Relaxed crystal structures

Zn2TiMoN4 (I4/mmm), relaxed in r2SCAN:
{"group": "I4/mmm", "cell": {"a": 4.242, "c": 8.676}, "sites": [["Zn", "4d", 0, 0.5, 0.25], ["Ti", "2a", 0, 0, 0], ["Mo", "2b", 0, 0, 0.5], ["N", "4c", 0, 0.5, 0], ["N", "4e", 0, 0, 0.2494]]}

Zn2TiMoN4 (R3m), relaxed in r2SCAN:
{"group": "R3m", "cell": {"a": 2.99, "c": 32.548}, "sites": [["N", "3a", 0, 0, 0], ["Mo", "3a", 0, 0, 0.7074], ["N", "3a", 0, 0, 0.0774], ["Zn", "3a", 0, 0, 0.1357], ["N", "3a", 0, 0, 0.8375], ["Ti", "3a", 0, 0, 0.5425], ["N", "3a", 0, 0, 0.2396], ["Zn", "3a", 0, 0, 0.2977]]}

Zn2TiMoN4 (Pc), relaxed in r2SCAN:
{"group": "Pn", "cell": {"a": 6.549, "b": 5.716, "c": 5.262, "beta": 88.85}, "sites": [["Mo", "2a", 0.125, 0.8363, 0], ["Ti", "2a", 0.8786, 0.6676, 0.4997], ["Zn", "2a", 0.6236, 0.8324, 0.002], ["Zn", "2a", 0.3781, 0.6606, 0.5029], ["N", "2a", 0.1224, 0.8245, 0.3775], ["N", "2a", 0.8831, 0.675, 0.8671], ["N", "2a", 0.6354, 0.8364, 0.3905], ["N", "2a", 0.3689, 0.6574, 0.8933]]}

Zn2TiMoN4 (P63/mmc), relaxed in r2SCAN:
{"group": "P6_3/mmc", "cell": {"a": 3.014, "c": 23.579}, "sites": [["Ti", "2a", 0, 0, 0], ["Mo", "2b", 0, 0, 0.25], ["N", "4f", "1/3", "2/3", 0.0454], ["Zn", "4f", "1/3", "2/3", 0.1219], ["N", "4f", "1/3", "2/3", 0.1992]]}

Zn2TiMoN4 (Pm), relaxed in r2SCAN:
{"group": "Pm", "cell": {"a": 10.542, "b": 3.026, "c": 7.388, "beta": 133.5}, "sites": [["Mo", "1a", 0.02, 0, 0], ["Mo", "1b", 0.2319, 0.5, 0.011], ["Ti", "1a", 0.5124, 0, 0.0301], ["Ti", "1b", 0.7719, 0.5, 0.0226], ["N", "1a", 0.2912, 0, 0.2401], ["N", "1b", 0.5085, 0.5, 0.1957], ["N", "1a", 0.7593, 0, 0.1892], ["N", "1b", 0.021, 0.5, 0.2059], ["Zn", "1a", 0.4639, 0, 0.5963], ["Zn", "1b", 0.6834, 0.5, 0.5524], ["Zn", "1a", 0.9485, 0, 0.5399], ["Zn", "1b", 0.2075, 0.5, 0.5682], ["N", "1a", 0.7262, 0, 0.7807], ["N", "1b", 0.9501, 0.5, 0.7427], ["N", "1a", 0.2131, 0, 0.7762], ["N", "1b", 0.4672, 0.5, 0.7791]]}

Zn2TiMoN4 (Pm), relaxed in r2SCAN:
{"group": "Pm", "cell": {"a": 5.25, "b": 3.037, "c": 10.699, "beta": 88.27}, "sites": [["Mo", "1a", 0.04, 0, 0], ["Mo", "1b", 0.4583, 0.5, 0.0028], ["N", "1a", 0.3534, 0, 0.1193], ["N", "1b", 0.8406, 0.5, 0.0923], ["Zn", "1a", 0.3588, 0, 0.2945], ["Zn", "1b", 0.859, 0.5, 0.2741], ["N", "1a", 0.6909, 0, 0.3859], ["N", "1b", 0.1782, 0.5, 0.3892], ["Ti", "1a", 0.0086, 0, 0.5056], ["Ti", "1b", 0.5129, 0.5, 0.5057], ["N", "1a", 0.3406, 0, 0.5926], ["N", "1b", 0.836, 0.5, 0.5975], ["Zn", "1a", 0.3535, 0, 0.7694], ["Zn", "1b", 0.8241, 0.5, 0.7776], ["N", "1a", 0.6609, 0, 0.886], ["N", "1b", 0.1618, 0.5, 0.8686]]}

Zn2TiMoN4 (P63/mmc), relaxed in r2SCAN:
{"group": "P6_3/mmc", "cell": {"a": 2.992, "c": 21.963}, "sites": [["Ti", "2a", 0, 0, 0], ["Mo", "2b", 0, 0, 0.25], ["N", "4f", "1/3", "2/3", 0.049], ["Zn", "4f", "1/3", "2/3", 0.1322], ["N", "4f", "2/3", "1/3", 0.1917]]}

Zn2TiMoN4 (P63/mmc), relaxed in r2SCAN:
{"group": "P6_3/mmc", "cell": {"a": 2.992, "c": 21.739}, "sites": [["Ti", "2a", 0, 0, 0], ["Mo", "2b", 0, 0, 0.25], ["N", "4f", "1/3", "2/3", 0.0543], ["Zn", "4f", "2/3", "1/3", 0.1096], ["N", "4f", "2/3", "1/3", 0.1955]]}

Zn2TiMoN4 (Pm), relaxed in r2SCAN:
{"group": "Pm", "cell": {"a": 5.237, "b": 3.068, "c": 11.076, "beta": 90.58}, "sites": [["N", "1a", 0, 0, 0], ["N", "1b", 0.5043, 0.5, -0.0007], ["Mo", "1a", 0.3394, 0, 0.1178], ["Mo", "1b", 0.8346, 0.5, 0.1199], ["N", "1a", 0.0097, 0, 0.2267], ["N", "1b", 0.5043, 0.5, 0.2245], ["Ti", "1a", -0.0072, 0, 0.404], ["Zn", "1b", 0.4862, 0.5, 0.4021], ["N", "1a", 0.3124, 0, 0.4807], ["N", "1b", 0.8365, 0.5, 0.4699], ["Ti", "1a", 0.3232, 0, 0.6566], ["Zn", "1b", 0.8183, 0.5, 0.6489], ["N", "1a", 0.6456, 0, 0.723], ["N", "1b", 0.1639, 0.5, 0.7256], ["Zn", "1a", 0.6687, 0, 0.8933], ["Zn", "1b", 0.165, 0.5, 0.8977]]}

Zn2TiMoN4 (R-3m), relaxed in r2SCAN:
{"group": "R-3m", "cell": {"a": 2.989, "c": 65.285}, "sites": [["N", "3a", 0, 0, 0], ["Zn", "6c", 0, 0, 0.3505], ["N", "6c", 0, 0, 0.3799], ["Mo", "6c", 0, 0, 0.0643], ["N", "6c", 0, 0, 0.4159], ["Zn", "6c", 0, 0, 0.4446], ["N", "6c", 0, 0, 0.7964], ["Ti", "6c", 0, 0, 0.148], ["N", "3b", 0, 0, 0.5]]}

Zn2TiMoN4 (P3m1), relaxed in r2SCAN:
{"group": "P3m1", "cell": {"a": 3, "c": 10.866}, "sites": [["N", "1a", 0, 0, 0], ["Mo", "1b", "1/3", "2/3", 0.11], ["N", "1a", 0, 0, 0.2303], ["Ti", "1c", "2/3", "1/3", 0.3552], ["N", "1b", "1/3", "2/3", 0.4396], ["Zn", "1b", "1/3", "2/3", 0.6233], ["N", "1c", "2/3", "1/3", 0.7195], ["Zn", "1a", 0, 0, 0.8222]]}

Zn2TiMoN4 (P3m1), relaxed in r2SCAN:
{"group": "P3m1", "cell": {"a": 2.992, "c": 108.438}, "sites": [["N", "1b", "1/3", "2/3", 0], ["Mo", "1a", 0, 0, 0.0122], ["N", "1b", "1/3", "2/3", 0.0231], ["Zn", "1b", "1/3", "2/3", 0.0406], ["N", "1c", "2/3", "1/3", 0.0514], ["Mo", "1a", 0, 0, 0.0636], ["N", "1c", "2/3", "1/3", 0.0746], ["Zn", "1c", "2/3", "1/3", 0.092], ["N", "1b", "1/3", "2/3", 0.1029], ["Mo", "1a", 0, 0, 0.1151], ["N", "1b", "1/3", "2/3", 0.1261], ["Zn", "1b", "1/3", "2/3", 0.1435], ["N", "1c", "2/3", "1/3", 0.1544], ["Mo", "1a", 0, 0, 0.1665], ["N", "1c", "2/3", "1/3", 0.1775], ["Zn", "1c", "2/3", "1/3", 0.195], ["N", "1b", "1/3", "2/3", 0.2058], ["Mo", "1a", 0, 0, 0.218], ["N", "1b", "1/3", "2/3", 0.229], ["Zn", "1b", "1/3", "2/3", 0.2464], ["N", "1c", "2/3", "1/3", 0.2573], ["Mo", "1a", 0, 0, 0.2695], ["N", "1c", "2/3", "1/3", 0.2805], ["Zn", "1c", "2/3", "1/3", 0.2979], ["N", "1b", "1/3", "2/3", 0.3088], ["Mo", "1a", 0, 0, 0.3209], ["N", "1b", "1/3", "2/3", 0.3319], ["Zn", "1b", "1/3", "2/3", 0.3494], ["N", "1c", "2/3", "1/3", 0.3602], ["Mo", "1a", 0, 0, 0.3724], ["N", "1c", "2/3", "1/3", 0.3834], ["Zn", "1c", "2/3", "1/3", 0.4008], ["N", "1b", "1/3", "2/3", 0.4117], ["Mo", "1a", 0, 0, 0.4238], ["N", "1b", "1/3", "2/3", 0.4348], ["Zn", "1b", "1/3", "2/3", 0.4523], ["N", "1c", "2/3", "1/3", 0.4631], ["Mo", "1a", 0, 0, 0.4752], ["N", "1c", "2/3", "1/3", 0.4861], ["Zn", "1c", "2/3", "1/3", 0.5038], ["N", "1b", "1/3", "2/3", 0.514], ["Ti", "1a", 0, 0, 0.5258], ["N", "1c", "2/3", "1/3", 0.5347], ["Zn", "1c", "2/3", "1/3", 0.5523], ["N", "1b", "1/3", "2/3", 0.5626], ["Ti", "1a", 0, 0, 0.5743], ["N", "1c", "2/3", "1/3", 0.5832], ["Zn", "1c", "2/3", "1/3", 0.6009], ["N", "1b", "1/3", "2/3", 0.6111], ["Ti", "1a", 0, 0, 0.6229], ["N", "1c", "2/3", "1/3", 0.6318], ["Zn", "1c", "2/3", "1/3", 0.6494], ["N", "1b", "1/3", "2/3", 0.6597], ["Ti", "1a", 0, 0, 0.6714], ["N", "1c", "2/3", "1/3", 0.6803], ["Zn", "1c", "2/3", "1/3", 0.698], ["N", "1b", "1/3", "2/3", 0.7082], ["Ti", "1a", 0, 0, 0.72], ["N", "1c", "2/3", "1/3", 0.7289], ["Zn", "1c", "2/3", "1/3", 0.7465], ["N", "1b", "1/3", "2/3", 0.7568], ["Ti", "1a", 0, 0, 0.7685], ["N", "1c", "2/3", "1/3", 0.7774], ["Zn", "1c", "2/3", "1/3", 0.7951], ["N", "1b", "1/3", "2/3", 0.8053], ["Ti", "1a", 0, 0, 0.8171], ["N", "1c", "2/3", "1/3", 0.826], ["Zn", "1c", "2/3", "1/3", 0.8436], ["N", "1b", "1/3", "2/3", 0.8539], ["Ti", "1a", 0, 0, 0.8656], ["N", "1c", "2/3", "1/3", 0.8745], ["Zn", "1c", "2/3", "1/3", 0.8921], ["N", "1b", "1/3", "2/3", 0.9024], ["Ti", "1a", 0, 0, 0.9141], ["N", "1c", "2/3", "1/3", 0.9231], ["Zn", "1c", "2/3", "1/3", 0.9407], ["N", "1b", "1/3", "2/3", 0.951], ["Ti", "1a", 0, 0, 0.9626], ["N", "1c", "2/3", "1/3", 0.9718], ["Zn", "1c", "2/3", "1/3", 0.9891]]}

Zn2TiMoN4 (P63mc), relaxed in r2SCAN:
{"group": "P6_3mc", "cell": {"a": 2.99, "c": 21.711}, "sites": [["N", "2b", "1/3", "2/3", 0], ["Mo", "2a", 0, 0, 0.061], ["N", "2b", "1/3", "2/3", 0.116], ["Zn", "2b", "1/3", "2/3", 0.2034], ["N", "2a", 0, 0, 0.2561], ["Ti", "2b", "2/3", "1/3", 0.3135], ["N", "2b", "1/3", "2/3", 0.3592], ["Zn", "2b", "1/3", "2/3", 0.4465]]}

Zn2TiWN4 (R3m), relaxed in r2SCAN:
{"group": "R3m", "cell": {"a": 2.986, "c": 32.654}, "sites": [["N", "3a", 0, 0, 0], ["W", "3a", 0, 0, 0.7075], ["N", "3a", 0, 0, 0.0774], ["Zn", "3a", 0, 0, 0.1357], ["N", "3a", 0, 0, 0.8374], ["Ti", "3a", 0, 0, 0.5423], ["N", "3a", 0, 0, 0.2394], ["Zn", "3a", 0, 0, 0.2972]]}

Zn2TiWN4 (P63/mmc), relaxed in r2SCAN:
{"group": "P6_3/mmc", "cell": {"a": 2.993, "c": 21.744}, "sites": [["Ti", "2a", 0, 0, 0], ["W", "2b", 0, 0, 0.25], ["N", "4f", "1/3", "2/3", 0.0545], ["Zn", "4f", "2/3", "1/3", 0.1093], ["N", "4f", "2/3", "1/3", 0.1954]]}

Zn2TiMoN4 (P-3m1), relaxed in r2SCAN:
{"group": "P-3m1", "cell": {"a": 2.982, "c": 43.061}, "sites": [["Zn", "1a", 0, 0, 0], ["Zn", "1b", 0, 0, 0.5], ["Zn", "2d", "1/3", "2/3", 0.1127], ["Zn", "2d", "1/3", "2/3", 0.2353], ["Zn", "2d", "1/3", "2/3", 0.633], ["Ti", "2d", "1/3", "2/3", 0.8203], ["Ti", "2d", "1/3", "2/3", 0.9424], ["Mo", "2c", 0, 0, 0.4381], ["Mo", "2d", "1/3", "2/3", 0.6932], ["N", "2c", 0, 0, 0.0859], ["N", "2c", 0, 0, 0.2087], ["N", "2d", "1/3", "2/3", 0.0316], ["N", "2d", "1/3", "2/3", 0.1566], ["N", "2d", "1/3", "2/3", 0.2793], ["N", "2d", "1/3", "2/3", 0.3374], ["N", "2d", "1/3", "2/3", 0.5325], ["N", "2d", "1/3", "2/3", 0.5895]]}
